Relaxed structures: Im-3m Fe(100) on Fm-3m LiF(100)

1 cell of Fe(100) on 1 of LiF(100), with [010] along [011]; the film is strained by −1.8% and −1.8% in the plane and +1.9% along its normal. The learned potential PET-MAD placed the film on the substrate, for up to three pairs of terminations. DFT then relaxed up to 6 Å on each side of the interface, with the rest of the substrate held and the rest of the film rigid, and the same atoms of each slab alone.

The interface (F9Fe9Li9), relaxed in r2SCAN+rVV10:
27
Lattice="2.8046 0 0 0 2.8046 0 0 0 43.2" pbc="T T F"
F 1.407 1.402 6.721
Li 0.002 2.803 6.804
Li 1.407 1.404 8.737
F 0.003 2.804 8.748
Li 0 0 10.737
F 1.402 1.402 10.737
F 0 0 12.72
Li 1.402 1.402 12.72
Li 0 0 14.703
F 1.402 1.402 14.703
F 0 0 16.687
Li 1.402 1.402 16.687
Li 0.001 0.001 18.67
F 1.403 1.403 18.67
Li 1.403 1.403 20.643
F 0.001 0.001 20.653
F 1.403 1.404 22.62
Li 0.001 0.002 22.651
Fe 1.404 1.405 24.966
Fe 0.003 0.004 26.364
Fe 1.405 1.407 27.855
Fe 0.003 0.004 29.33
Fe 1.406 1.407 30.796
Fe 0.003 0.004 32.251
Fe 1.406 1.407 33.706
Fe 0.003 0.004 35.161
Fe 1.406 1.407 36.616

The strained slab of Im-3m Fe(100) alone (Fe9), relaxed in r2SCAN+rVV10:
9
Lattice="2.8046 0 0 0 2.8046 0 0 0 25.6" pbc="T T F"
Fe 1.407 1.408 6.971
Fe 0.004 0.006 8.394
Fe 1.407 1.408 9.879
Fe 0.004 0.006 11.336
Fe 1.407 1.408 12.8
Fe 0.004 0.006 14.255
Fe 1.407 1.408 15.71
Fe 0.004 0.006 17.166
Fe 1.407 1.408 18.621
